Relaxed structures: P63/mmc WSe2(0001) on P4mm PbTiO3(100)

5 cells of WSe2(0001) on 3 of PbTiO3(100), with [1-100] along [011]; the film is strained by +4.9% and −2.3% in the plane and −0.2% along its normal. The learned potential PET-MAD placed the film on the substrate, for up to three pairs of terminations. DFT then relaxed up to 6 Å on each side of the interface, with the rest of the substrate held and the rest of the film rigid, and the same atoms of each slab alone.

The strained slab of P63/mmc WSe2(0001) alone (40 Se and 20 W atoms), relaxed in r2SCAN+rVV10:
60
Lattice="3.8953 4.1329 0 -7.7907 4.1329 0 0 0 36" pbc="T T F"
Se -1.735 2.182 6.479
Se 1.383 3.01 6.479
Se -7.187 3.835 6.479
Se -4.072 4.662 6.479
Se -0.954 5.489 6.479
W 0.088 1.608 8.127
W -5.365 3.261 8.128
W -2.249 4.088 8.127
W 0.867 4.915 8.128
W -4.586 6.568 8.128
Se -1.733 2.183 9.775
Se 1.382 3.008 9.775
Se -7.187 3.836 9.775
Se -4.07 4.662 9.775
Se -0.955 5.488 9.775
Se -3.562 2.782 13.024
Se -0.446 3.609 13.024
Se 2.671 4.436 13.024
Se -5.899 5.262 13.024
Se -2.783 6.089 13.024
W 0.068 1.703 14.676
W -5.385 3.356 14.676
W -2.269 4.183 14.676
W 0.848 5.009 14.676
W -4.606 6.662 14.676
Se -3.562 2.783 16.329
Se -0.445 3.609 16.329
Se 2.671 4.436 16.329
Se -5.899 5.262 16.329
Se -2.783 6.089 16.329
Se 0.067 1.709 19.556
Se -5.386 3.362 19.556
Se -2.27 4.189 19.556
Se 0.846 5.016 19.556
Se -4.607 6.669 19.556
W -3.564 2.788 21.207
W -0.447 3.615 21.207
W 2.669 4.441 21.207
W -5.901 5.268 21.207
W -2.785 6.094 21.207
Se 0.066 1.709 22.859
Se -5.388 3.362 22.859
Se -2.271 4.189 22.859
Se 0.845 5.016 22.859
Se -4.609 6.669 22.859
Se -3.545 2.729 26.192
Se -0.429 3.556 26.192
Se 2.688 4.382 26.192
Se -5.882 5.209 26.192
Se -2.766 6.035 26.192
W 0.086 1.649 27.839
W -5.367 3.302 27.839
W -2.251 4.129 27.839
W 0.865 4.955 27.839
W -4.588 6.609 27.839
Se -3.548 2.732 29.489
Se -0.431 3.558 29.489
Se 2.685 4.385 29.489
Se -5.885 5.211 29.489
Se -2.768 6.038 29.489

The interface (45 O, 15 Pb, 40 Se, 15 Ti and 20 W atoms), relaxed in r2SCAN+rVV10:
135
Lattice="3.8953 4.1329 0 -7.7907 4.1329 0 0 0 57.6" pbc="T T F"
O -3.892 2.51 6.948
O 0.003 2.51 6.948
O -3.892 6.643 6.948
Ti -1.95 2.236 7.137
Ti 1.946 2.236 7.137
O -5.842 4.601 7.058
O -1.947 4.601 7.058
O 1.948 4.601 7.058
Ti -1.95 6.369 7.137
Pb 0 0.076 8.801
Pb -3.896 4.209 8.801
Pb 0 4.209 8.801
O -1.948 2.512 8.946
O 1.948 2.512 8.946
O -1.948 6.645 8.946
Ti -1.954 2.227 10.932
Ti 1.941 2.227 10.932
O -3.894 2.549 10.909
O 0.001 2.549 10.909
O -5.844 4.594 10.912
O -1.949 4.594 10.912
O 1.946 4.594 10.912
Ti -1.954 6.36 10.932
O -3.894 6.682 10.909
Pb 0 0.016 12.845
O -1.948 2.542 12.845
O 1.948 2.542 12.845
Pb -3.895 4.149 12.845
Pb 0 4.149 12.845
O -1.948 6.676 12.845
Ti -1.948 2.231 14.793
Ti 1.948 2.231 14.793
O -3.895 2.542 14.793
O 0 2.542 14.793
O -5.843 4.576 14.793
O -1.948 4.576 14.793
O 1.948 4.576 14.793
Ti -1.948 6.364 14.793
O -3.895 6.676 14.793
Pb 0 0.016 16.741
O -1.948 2.542 16.741
O 1.948 2.542 16.741
Pb -3.895 4.149 16.741
Pb 0 4.149 16.741
O -1.948 6.676 16.741
Ti -1.948 2.231 18.688
Ti 1.948 2.231 18.688
O -3.895 2.542 18.688
O 0 2.542 18.688
O -5.843 4.576 18.688
O -1.948 4.576 18.688
O 1.948 4.576 18.688
Ti -1.948 6.364 18.688
O -3.895 6.676 18.688
O -1.948 2.553 20.624
O 1.946 2.554 20.621
Pb -3.899 4.124 20.595
Pb 0 4.122 20.597
O -1.946 6.686 20.622
Pb -3.895 8.257 20.594
Ti -1.953 2.209 22.622
Ti 1.948 2.219 22.626
O -3.897 2.561 22.579
O -0.002 2.563 22.584
O -5.834 4.566 22.613
O -1.953 4.561 22.613
O 1.947 4.56 22.607
Ti -1.95 6.345 22.625
O -3.894 6.705 22.581
Pb -3.896 3.982 24.438
Pb -3.89 8.13 24.437
O -1.951 2.564 24.477
O 1.955 2.575 24.473
Pb -0.015 3.964 24.456
O -1.956 6.705 24.474
Se 0.066 2.307 27.65
Se -2.27 4.794 27.648
Se 0.844 5.62 27.648
Se -5.4 3.967 27.66
Se -4.613 7.26 27.666
W -1.232 0.911 29.302
W -3.568 3.39 29.3
W -0.45 4.216 29.301
W -5.909 5.867 29.31
W -2.788 6.692 29.308
Se 0.841 5.618 30.949
Se 0.059 2.311 30.953
Se -5.388 3.961 30.955
Se -2.272 4.786 30.952
Se -4.612 7.271 30.955
Se -1.762 2.99 34.264
Se 1.354 3.817 34.264
Se -7.216 4.644 34.264
Se -4.099 5.47 34.264
Se -0.983 6.297 34.264
W -1.248 1.084 35.917
W -3.585 3.564 35.917
W -0.469 4.391 35.917
W -5.922 6.044 35.917
W -2.806 6.87 35.917
Se -1.762 2.991 37.57
Se 1.354 3.817 37.57
Se -7.215 4.644 37.57
Se -4.099 5.47 37.57
Se -0.983 6.297 37.57
Se -1.25 1.091 40.797
Se -3.587 3.571 40.797
Se -0.47 4.397 40.797
Se -5.924 6.05 40.797
Se -2.808 6.877 40.797
W -1.764 2.996 42.448
W 1.352 3.822 42.448
W -7.217 4.649 42.448
W -4.101 5.476 42.448
W -0.985 6.302 42.448
Se -1.251 1.091 44.099
Se -3.588 3.57 44.099
Se -0.471 4.397 44.099
Se -5.925 6.05 44.099
Se -2.809 6.877 44.099
Se -1.745 2.937 47.432
Se 1.371 3.764 47.432
Se -7.199 4.59 47.432
Se -4.082 5.417 47.432
Se -0.966 6.243 47.432
W -1.23 1.03 49.079
W -3.568 3.51 49.079
W -0.452 4.337 49.079
W -5.905 5.99 49.079
W -2.789 6.817 49.079
Se -1.748 2.939 50.729
Se 1.369 3.766 50.729
Se -7.201 4.593 50.729
Se -4.085 5.419 50.729
Se -0.969 6.246 50.729
